Relaxed structures from a DFT study of these cases:
- I in place of one Si atom in the top plane of the Si-terminated tetragonal MoSi2(112) surface
- I in place of one Si atom 0.5 Å below the Si-terminated tetragonal MoSi2(112) surface
- I in place of one Si atom 2.5 Å below the Si-terminated tetragonal MoSi2(112) surface
- I in place of one Si atom 4.4 Å below the Si-terminated tetragonal MoSi2(112) surface

They can include metastable forms, forms that only their symmetry keeps from distorting, and reference structures, such as a clean host or a free molecule. Many lattices were held, and may come from another functional. Learned potentials proposed many of the starting structures, and made any amorphous part.

A slab (1 I, 20 Mo and 47 Si atoms), relaxed in rev-vdW-DF2 with the first 20 atoms held:
68
Lattice="9.0932 0 0 -4.5466 9.0856 0 0 0 24" pbc="T T F"
Si 2.273 3.452 5.5
Si 6.82 3.452 5.5
Si -2.273 7.995 5.5
Si 2.273 7.995 5.5
Si 0 2.289 6.172
Si 4.546 2.289 6.172
Si 0 6.832 6.172
Si 4.546 6.832 6.172
Mo 2.273 1.168 6.82
Mo 6.82 1.168 6.82
Mo -2.273 5.711 6.82
Mo 2.273 5.711 6.82
Si 0 0.047 7.468
Si 4.546 0.047 7.468
Si 0 4.59 7.468
Si 4.546 4.59 7.468
Si 2.273 3.426 8.141
Si 6.82 3.426 8.141
Si -2.273 7.969 8.141
Si 2.273 7.969 8.141
Mo 0.005 2.295 8.789
Mo 4.542 2.294 8.788
Mo 0 6.834 8.784
Mo 4.547 6.834 8.786
Si 2.273 1.163 9.407
Si 6.82 1.16 9.403
Si -2.274 5.703 9.4
Si 2.273 5.701 9.404
Si 0.001 0.007 10.101
Si 4.546 0.006 10.101
Si 0.002 4.549 10.102
Si 4.545 4.55 10.106
Mo 6.815 3.412 10.731
Mo -2.275 7.969 10.739
Mo 2.273 7.965 10.73
Mo 2.276 3.416 10.771
Si 4.543 2.305 11.442
Si 0.006 6.838 11.426
Si 4.543 6.845 11.432
Si 0.006 2.306 11.452
Si 6.822 1.131 12.072
Si 2.27 1.159 12.084
Si -2.28 5.684 12.062
Si 2.276 5.67 12.072
Mo -0.002 0.015 12.715
Mo 4.544 0.013 12.71
Mo -0.017 4.568 12.682
Mo 4.559 4.567 12.7
Si 6.86 3.386 13.279
Si -2.26 7.948 13.291
Si 2.28 7.924 13.293
Si 2.243 3.414 13.456
Si 4.515 2.285 14.173
Si -0.034 6.787 14.179
Si 4.544 6.792 14.154
Si 0.005 2.319 14.269
Mo 6.812 1.098 14.623
Mo -2.275 5.635 14.613
Mo 2.264 5.702 14.608
Mo 2.281 1.063 14.653
Si 4.505 0.018 15.286
Si 9.042 0.033 15.287
Si 0.041 4.559 15.346
Si 4.405 4.57 15.359
Si 6.483 3.327 15.693
Si -2.486 7.812 15.726
Si 2.088 7.872 15.754
I 2.319 2.21 17.206

A slab (1 I, 20 Mo and 47 Si atoms), relaxed in rev-vdW-DF2 with the first 20 atoms held:
68
Lattice="9.0932 0 0 -4.5466 9.0856 0 0 0 24" pbc="T T F"
Si 2.273 3.452 5.5
Si 6.82 3.452 5.5
Si -2.273 7.995 5.5
Si 2.273 7.995 5.5
Si 0 2.289 6.172
Si 4.546 2.289 6.172
Si 0 6.832 6.172
Si 4.546 6.832 6.172
Mo 2.273 1.168 6.82
Mo 6.82 1.168 6.82
Mo -2.273 5.711 6.82
Mo 2.273 5.711 6.82
Si 0 0.047 7.468
Si 4.546 0.047 7.468
Si 0 4.59 7.468
Si 4.546 4.59 7.468
Si 2.273 3.426 8.141
Si 6.82 3.426 8.141
Si -2.273 7.969 8.141
Si 2.273 7.969 8.141
Mo 0.002 2.293 8.791
Mo 4.545 2.295 8.793
Mo -0.001 6.836 8.789
Mo 4.549 6.833 8.792
Si 2.274 1.164 9.404
Si 6.819 1.161 9.403
Si -2.273 5.702 9.4
Si 2.273 5.7 9.405
Si 0.001 0.007 10.095
Si 4.55 0.011 10.099
Si 0.002 4.546 10.098
Si 4.544 4.547 10.104
Mo 6.819 3.419 10.738
Mo -2.269 7.969 10.745
Mo 2.271 7.96 10.74
Mo 2.271 3.418 10.766
Si 0.004 2.302 11.439
Si 4.539 2.309 11.447
Si 0.004 6.841 11.426
Si 4.548 6.835 11.429
Si 2.274 1.143 12.067
Si 6.823 1.135 12.07
Si -2.271 5.685 12.065
Si 2.27 5.659 12.088
Mo 4.562 0.011 12.713
Mo 9.08 -0.001 12.693
Mo -0.008 4.565 12.7
Mo 4.552 4.567 12.715
Si 6.806 3.389 13.291
Si 2.302 7.92 13.284
Si -2.276 7.956 13.314
Si 2.262 3.403 13.442
Si -0.009 6.813 14.139
Si 0.042 2.282 14.176
Si 4.524 2.263 14.219
Si 4.55 6.821 14.222
Mo 2.263 1.055 14.569
Mo 6.832 1.109 14.621
Mo -2.247 5.678 14.607
Mo 2.253 5.681 14.67
Si 4.467 0.039 15.309
Si 9.061 0.024 15.294
Si 4.795 4.458 15.266
Si 0.078 4.571 15.307
Si 2.011 7.917 15.721
Si 7.155 3.331 15.754
Si -2.438 7.886 15.805
I 3.178 4.578 17.243

A slab (1 I, 20 Mo and 47 Si atoms), relaxed in rev-vdW-DF2 with the first 20 atoms held:
68
Lattice="9.0932 0 0 -4.5466 9.0856 0 0 0 24" pbc="T T F"
Si 2.273 3.452 5.5
Si 6.82 3.452 5.5
Si -2.273 7.995 5.5
Si 2.273 7.995 5.5
Si 0 2.289 6.172
Si 4.546 2.289 6.172
Si 0 6.832 6.172
Si 4.546 6.832 6.172
Mo 2.273 1.168 6.82
Mo 6.82 1.168 6.82
Mo -2.273 5.711 6.82
Mo 2.273 5.711 6.82
Si 0 0.047 7.468
Si 4.546 0.047 7.468
Si 0 4.59 7.468
Si 4.546 4.59 7.468
Si 2.273 3.426 8.141
Si 6.82 3.426 8.141
Si -2.273 7.969 8.141
Si 2.273 7.969 8.141
Mo 0.001 2.296 8.789
Mo 4.547 2.294 8.79
Mo -0.002 6.836 8.789
Mo 4.548 6.836 8.788
Si 2.273 1.16 9.399
Si 6.818 1.162 9.401
Si -2.271 5.703 9.406
Si 2.271 5.705 9.404
Si -0.001 0.006 10.094
Si 4.545 0.003 10.097
Si 4.55 4.547 10.098
Si -0.002 4.56 10.131
Mo 2.279 3.421 10.743
Mo -2.281 7.966 10.741
Mo 2.279 7.969 10.738
Mo 6.811 3.42 10.757
Si -0.005 2.301 11.403
Si 4.549 2.307 11.419
Si 0.006 6.841 11.439
Si 4.549 6.838 11.421
Si 2.266 1.143 12.066
Si 6.81 1.156 12.077
Si -2.271 5.679 12.077
Si 2.277 5.685 12.073
Mo -0.011 0.021 12.707
Mo 4.538 0.014 12.709
Mo -0.001 4.56 12.695
Mo 4.556 4.563 12.732
Si 2.253 3.434 13.303
Si -2.24 7.932 13.288
Si 2.27 7.935 13.287
Si 6.878 3.432 13.394
Si -0.037 2.252 14.054
Si 4.49 2.266 14.098
Si 4.523 6.83 14.148
Si -0.023 6.742 14.19
Mo 2.244 1.142 14.629
Mo 6.778 1.084 14.624
Mo 2.335 5.649 14.634
Mo -2.319 5.67 14.653
Si 4.44 0.023 15.289
Si 8.978 0.088 15.313
Si 4.502 4.628 15.356
Si 2.043 3.398 15.705
Si 1.955 7.843 15.731
Si -2.669 7.905 15.708
Si 6.3 3.185 15.823
I -1.032 4.678 17.055

A slab (1 I, 20 Mo and 47 Si atoms), relaxed in rev-vdW-DF2 with the first 20 atoms held:
68
Lattice="9.0932 0 0 -4.5466 9.0856 0 0 0 24" pbc="T T F"
Si 2.273 3.452 5.5
Si 6.82 3.452 5.5
Si -2.273 7.995 5.5
Si 2.273 7.995 5.5
Si 0 2.289 6.172
Si 4.546 2.289 6.172
Si 0 6.832 6.172
Si 4.546 6.832 6.172
Mo 2.273 1.168 6.82
Mo 6.82 1.168 6.82
Mo -2.273 5.711 6.82
Mo 2.273 5.711 6.82
Si 0 0.047 7.468
Si 4.546 0.047 7.468
Si 0 4.59 7.468
Si 4.546 4.59 7.468
Si 2.273 3.426 8.141
Si 6.82 3.426 8.141
Si -2.273 7.969 8.141
Si 2.273 7.969 8.141
Mo 0 2.297 8.801
Mo 4.547 2.295 8.8
Mo -0.001 6.838 8.805
Mo 4.549 6.838 8.796
Si 2.274 1.164 9.394
Si 6.818 1.156 9.4
Si -2.27 5.706 9.393
Si 2.272 5.712 9.402
Si -0.001 0.015 10.095
Si 4.546 0.007 10.102
Si 4.542 4.544 10.097
Si 0.005 4.552 10.098
Mo 2.277 3.438 10.753
Mo 6.815 3.414 10.753
Mo -2.274 7.97 10.757
Mo 2.273 7.97 10.76
Si -0.013 2.321 11.436
Si 4.557 2.293 11.426
Si 0.017 6.844 11.433
Si 4.536 6.837 11.369
Si 2.264 1.228 12.04
Si -2.26 5.588 12.028
Si 6.829 1.144 12.081
Si 2.253 5.679 12.092
Mo 4.562 0.034 12.726
Mo 9.086 0.006 12.711
Mo -0.003 4.558 12.727
Mo 4.539 4.562 12.731
Si 2.269 3.418 13.357
Si 6.809 3.389 13.363
Si 2.228 7.95 13.358
I -2.246 7.931 13.596
Si 4.407 6.777 13.972
Si -0.018 2.32 14.18
Si 4.562 2.267 14.203
Si 0.085 6.788 14.498
Mo 6.838 1.083 14.648
Mo 2.256 1.212 14.641
Mo -2.313 5.525 14.673
Mo 2.307 5.651 14.693
Si -0.016 4.503 15.35
Si 0.02 0.098 15.387
Si 4.512 0.064 15.439
Si 4.529 4.447 15.358
Si 6.851 3.273 15.908
Si 2.23 3.357 15.905
Si 2.223 7.913 15.936
Si 4.636 6.781 16.358

A slab (1 I, 20 Mo and 47 Si atoms), relaxed in rev-vdW-DF2 with the first 20 atoms held:
68
Lattice="9.0932 0 0 -4.5466 9.0856 0 0 0 24" pbc="T T F"
Si 2.273 3.452 5.5
Si 6.82 3.452 5.5
Si -2.273 7.995 5.5
Si 2.273 7.995 5.5
Si 0 2.289 6.172
Si 4.546 2.289 6.172
Si 0 6.832 6.172
Si 4.546 6.832 6.172
Mo 2.273 1.168 6.82
Mo 6.82 1.168 6.82
Mo -2.273 5.711 6.82
Mo 2.273 5.711 6.82
Si 0 0.047 7.468
Si 4.546 0.047 7.468
Si 0 4.59 7.468
Si 4.546 4.59 7.468
Si 2.273 3.426 8.141
Si 6.82 3.426 8.141
Si -2.273 7.969 8.141
Si 2.273 7.969 8.141
Mo 0 2.296 8.81
Mo 4.547 2.296 8.81
Mo -0.001 6.838 8.811
Mo 4.549 6.838 8.81
Si 2.274 1.168 9.394
Si 6.82 1.156 9.401
Si -2.273 5.705 9.392
Si 2.273 5.711 9.405
Si -0.005 0.01 10.093
Si 4.551 0.01 10.094
Si 0.006 4.548 10.1
Si 4.541 4.547 10.1
Mo -2.274 7.975 10.741
Mo 2.272 3.439 10.764
Mo 6.82 3.408 10.756
Mo 2.273 7.97 10.769
Si -0.014 2.313 11.444
Si 4.561 2.311 11.444
Si 0.029 6.834 11.423
Si 4.519 6.833 11.419
Si 2.272 1.242 12.035
Si -2.273 5.565 12.018
Si 6.821 1.141 12.087
Si 2.274 5.681 12.11
Mo 4.557 0.024 12.729
Mo 9.082 0.018 12.729
Mo -0.003 4.563 12.743
Mo 4.551 4.559 12.738
Si 2.269 3.419 13.366
Si 6.817 3.379 13.362
I -2.271 7.922 13.441
Si 2.265 7.938 13.351
Si -0.008 2.296 14.225
Si 4.552 2.292 14.227
Si 0.072 6.767 14.411
Si 4.464 6.767 14.369
Mo 6.821 1.088 14.661
Mo 2.269 1.163 14.657
Mo -2.283 5.593 14.683
Mo 2.273 5.627 14.691
Si 0 0.021 15.377
Si 4.516 0.014 15.387
Si -0.017 4.485 15.364
Si 4.54 4.487 15.357
Si 2.243 3.34 15.917
Si 6.78 3.309 15.9
Si 2.214 7.872 15.89
Si -2.481 7.836 16.318

A slab (1 I, 20 Mo and 47 Si atoms), relaxed in rev-vdW-DF2 with the first 20 atoms held:
68
Lattice="9.0932 0 0 -4.5466 9.0856 0 0 0 24" pbc="T T F"
Si 2.273 3.452 5.5
Si 6.82 3.452 5.5
Si -2.273 7.995 5.5
Si 2.273 7.995 5.5
Si 0 2.289 6.172
Si 4.546 2.289 6.172
Si 0 6.832 6.172
Si 4.546 6.832 6.172
Mo 2.273 1.168 6.82
Mo 6.82 1.168 6.82
Mo -2.273 5.711 6.82
Mo 2.273 5.711 6.82
Si 0 0.047 7.468
Si 4.546 0.047 7.468
Si 0 4.59 7.468
Si 4.546 4.59 7.468
Si 2.273 3.426 8.141
Si 6.82 3.426 8.141
Si -2.273 7.969 8.141
Si 2.273 7.969 8.141
Mo 0 2.297 8.826
Mo 4.547 2.298 8.826
Mo 4.547 6.821 8.806
Mo 0 6.85 8.817
Si 2.302 1.151 9.398
Si 6.792 1.151 9.398
Si -2.285 5.716 9.411
Si 2.285 5.716 9.412
Si 4.546 8.974 10.037
Si 4.546 4.559 10.104
Si 0 4.66 10.059
Si 0 9.084 10.115
Mo 2.289 3.437 10.774
Mo 6.803 3.437 10.775
Mo -2.278 7.974 10.781
Mo 2.277 7.974 10.781
I 0 2.277 11.523
Si 4.547 2.312 11.459
Si 4.548 6.83 11.474
Si 0.001 6.853 11.479
Si -2.276 5.685 12.118
Si 2.277 5.685 12.118
Si 2.41 1.084 12.161
Si 6.685 1.083 12.161
Mo 4.547 4.543 12.73
Mo 0.001 4.577 12.746
Mo 4.546 9.024 12.762
Mo 0 9.063 12.759
Si 2.301 3.417 13.424
Si 6.79 3.417 13.422
Si -2.286 7.922 13.393
Si 2.286 7.922 13.392
Si 4.544 2.297 14.289
Si 4.542 6.819 14.251
Si -0.006 6.869 14.297
Si -0.002 2.326 14.577
Mo 2.263 1.109 14.684
Mo 6.824 1.108 14.684
Mo -2.272 5.649 14.683
Mo 2.268 5.649 14.682
Si 4.541 4.55 15.341
Si 4.523 0.01 15.377
Si -0.004 4.591 15.369
Si 4.523 9.05 15.361
Si -2.383 7.872 15.93
Si 2.182 7.874 15.927
Si 2.316 3.342 15.967
Si 6.74 3.339 15.964
